Relaxed surfaces of Y2Ni2O7 (Fd-3m)

Miller indices refer to the conventional cell with roughly a = 9.8 Å. A slab's termination, or an adsorbate's site, needn't be the most stable one. Unless it was free, the lattice is the bulk crystal's, which may come from another functional.

A (331) slab (20 Ni, 70 O and 20 Y atoms), relaxed in r2SCAN+U with the first 45 atoms held:
110
Lattice="6.9369 0 0 3.4685 15.1187 0 0 0 28.3085" pbc="T T F"
O 5.203 11.538 11.904
O 3.145 1.517 12.151
O 7.261 1.517 12.151
Ni 1.734 2.785 12.185
Y 5.203 2.785 12.185
O 3.145 4.053 12.219
O 7.261 4.053 12.219
Y 3.468 10.344 12.185
Y 6.937 10.344 12.185
O 8.671 9.151 12.466
O 5.203 8.705 12.571
O 7.261 14.249 12.714
O 10.082 14.249 12.714
O 1.734 6.318 13.134
Ni 3.468 5.57 13.31
Ni 6.937 5.57 13.31
Y 5.203 13.129 13.31
Ni 8.671 13.129 13.31
O 5.203 4.822 13.487
O 3.145 12.01 13.907
O 7.261 12.01 13.907
O 1.734 2.435 14.049
O 5.203 1.989 14.154
Y 3.468 0.796 14.436
Y 6.937 0.796 14.436
O 3.792 7.087 14.402
O 6.613 7.087 14.402
Ni 5.203 8.355 14.436
Y 8.671 8.355 14.436
O 3.792 9.623 14.469
O 6.613 9.623 14.469
O 5.203 14.721 14.717
O 8.671 14.275 14.822
O 3.145 4.7 14.965
O 7.261 4.7 14.965
O 5.203 11.888 15.385
Ni 1.734 3.581 15.561
Y 5.203 3.581 15.561
Ni 3.468 11.14 15.561
Ni 6.937 11.14 15.561
O 8.671 10.392 15.737
O 3.145 2.461 16.157
O 7.261 2.461 16.157
O 5.203 8.005 16.3
O 1.734 7.559 16.405
O 3.765 5.655 7.723
O 6.64 5.655 7.723
Y 1.734 6.933 7.718
O 3.826 8.094 7.898
O 6.58 8.094 7.898
Ni 5.203 6.811 7.977
O 5.203 10.244 8.815
O 8.671 8.85 8.97
Ni 3.538 9.49 8.993
Ni 6.868 9.49 8.993
O 1.734 5.996 9.571
O 5.203 6.347 9.691
Y 3.468 4.639 9.877
Y 6.937 4.639 9.877
O 3.171 11.146 9.882
O 7.234 11.146 9.882
Y 5.203 12.399 9.888
O 5.203 3.46 10.117
Ni 8.671 12.382 10.109
O 7.298 13.601 10.062
O 10.044 13.601 10.062
O 1.734 3.203 10.291
O 3.77 8.643 10.566
O 6.635 8.643 10.566
O 5.203 0.649 10.997
Y 1.734 7.461 11.114
Ni 5.203 7.522 11.131
O 5.203 14.392 11.127
Ni 7.003 15.06 11.151
Ni 10.34 15.06 11.151
O 3.8 6.411 11.664
O 6.605 6.411 11.664
O 8.671 11.952 11.867
Ni 8.671 13.847 16.645
Y 3.492 6.31 16.734
Y 6.913 6.31 16.734
O 3.137 12.626 16.65
O 7.269 12.626 16.65
Y 5.203 13.825 16.709
O 7.231 15.09 16.656
O 10.111 15.09 16.656
O 1.734 4.771 17.035
O 5.203 5.105 17.075
O 3.775 10.33 17.193
O 6.63 10.33 17.193
O 5.203 2.093 17.474
Ni 3.537 1.415 17.687
Ni 6.868 1.415 17.687
Ni 5.203 9.202 17.751
Y 8.671 9.186 17.852
O 1.734 0.861 18.006
O 3.767 8.092 18.279
O 6.638 8.092 18.279
O 8.671 13.436 18.455
O 5.203 13.193 18.735
Y 3.47 11.842 19.098
Y 6.935 11.842 19.098
O 3.831 0.65 19.29
O 6.574 0.65 19.29
O 5.203 10.402 19.262
O 8.671 10.665 19.413
Ni 8.671 14.605 19.793
Y 5.203 14.858 19.989
O 3.171 13.679 20.541
O 7.235 13.679 20.541

A (211) slab (24 Ni, 84 O and 24 Y atoms), relaxed in r2SCAN+U with the first 64 atoms held:
132
Lattice="6.9369 0 0 0 16.992 0 0 0 29.3177" pbc="T T F"
Y 1.734 2.832 12.029
Ni 5.203 2.832 12.029
O 5.203 9.204 12.029
Ni 1.734 11.328 12.029
Y 5.203 11.328 12.029
O 5.203 13.452 12.029
O 1.734 0.444 12.402
O 1.734 13.188 12.402
O 3.792 1.86 12.843
O 6.613 1.86 12.843
O 3.792 6.108 12.843
O 6.613 6.108 12.843
Ni 0 0 13.03
Ni 3.468 0 13.03
Y 0 8.496 13.03
Y 3.468 8.496 13.03
O 0.324 10.884 13.217
O 3.145 10.884 13.217
O 0.324 15.132 13.217
O 3.145 15.132 13.217
O 5.203 3.804 13.658
O 5.203 16.548 13.658
O 1.734 3.54 14.031
Y 1.734 5.664 14.031
Ni 5.203 5.664 14.031
O 1.734 7.788 14.031
Ni 1.734 14.16 14.031
Y 5.203 14.16 14.031
O 5.203 7.524 14.405
O 5.203 11.772 14.405
O 0.324 0.444 14.846
O 3.145 0.444 14.846
O 0.324 13.188 14.846
O 3.145 13.188 14.846
Y 0 2.832 15.032
Y 3.468 2.832 15.032
Ni 0 11.328 15.032
Ni 3.468 11.328 15.032
O 3.792 5.22 15.219
O 6.613 5.22 15.219
O 3.792 9.468 15.219
O 6.613 9.468 15.219
O 1.734 10.884 15.66
O 1.734 15.132 15.66
Ni 1.734 0 16.034
Y 5.203 0 16.034
O 5.203 2.124 16.034
Y 1.734 8.496 16.034
Ni 5.203 8.496 16.034
O 5.203 14.868 16.034
O 1.734 1.86 16.407
O 1.734 6.108 16.407
O 3.792 7.524 16.848
O 6.613 7.524 16.848
O 3.792 11.772 16.848
O 6.613 11.772 16.848
Ni 0 5.664 17.035
Ni 3.468 5.664 17.035
Y 0 14.16 17.035
Y 3.468 14.16 17.035
O 0.324 3.804 17.222
O 3.145 3.804 17.222
O 0.324 16.548 17.222
O 3.145 16.548 17.222
O 5.203 3.499 7.775
O 1.734 3.727 7.912
Y 5.203 5.441 8.117
Ni 1.734 5.467 8.516
O 1.734 7.274 8.671
O 3.749 0.465 8.936
O 6.657 0.465 8.936
Y 3.5 2.66 8.982
Y 6.905 2.66 8.982
O 0.079 5.239 9.174
O 3.389 5.239 9.174
O 5.203 15.119 9.79
O 1.734 14.76 9.85
Y 1.734 16.883 10.004
O 1.734 2.082 10.05
Ni 5.203 16.984 10.108
Ni 1.734 8.181 10.183
Y 5.203 8.269 10.154
O 5.203 1.884 10.437
O 5.203 6.07 10.426
O 0.135 7.54 10.802
O 3.334 7.54 10.802
O 0.233 11.727 10.87
O 3.235 11.727 10.87
Ni 3.517 5.62 11.047
Ni 6.889 5.62 11.047
Y 0.03 14.12 10.951
Y 3.438 14.12 10.951
O 3.785 3.791 11.203
O 6.62 3.791 11.203
O 3.77 16.525 11.265
O 6.636 16.525 11.265
O 1.734 5.24 11.632
O 1.734 9.373 11.676
O 5.203 5.233 17.711
O 5.203 9.436 17.662
Ni 1.734 2.763 17.967
Y 1.734 11.308 18.035
Ni 5.203 11.307 17.974
Y 5.203 2.936 18.105
O 1.734 9.156 18.111
O 1.734 13.522 18.164
O 5.203 13.191 18.339
O 5.203 0.556 18.49
O 0.346 1.873 18.786
O 3.122 1.873 18.786
O 1.032 6.182 18.798
O 2.437 6.182 18.798
Ni 0.062 0.065 18.928
Ni 3.406 0.065 18.928
Y 3.578 8.383 19.091
Y 6.827 8.383 19.091
O 3.777 10.828 19.118
O 6.628 10.828 19.118
O 3.767 15.226 19.313
O 6.638 15.226 19.313
O 1.734 16.649 19.592
Ni 5.203 14.147 19.928
O 5.203 7.697 20.099
Y 1.734 14.31 20.139
O 1.734 12.028 20.426
Ni 3.532 11.472 20.772
Ni 6.874 11.472 20.772
O 3.855 13.251 20.769
O 6.55 13.251 20.769
O 1.046 9.646 21.021
O 2.422 9.646 21.021
O 5.203 10.967 21.309
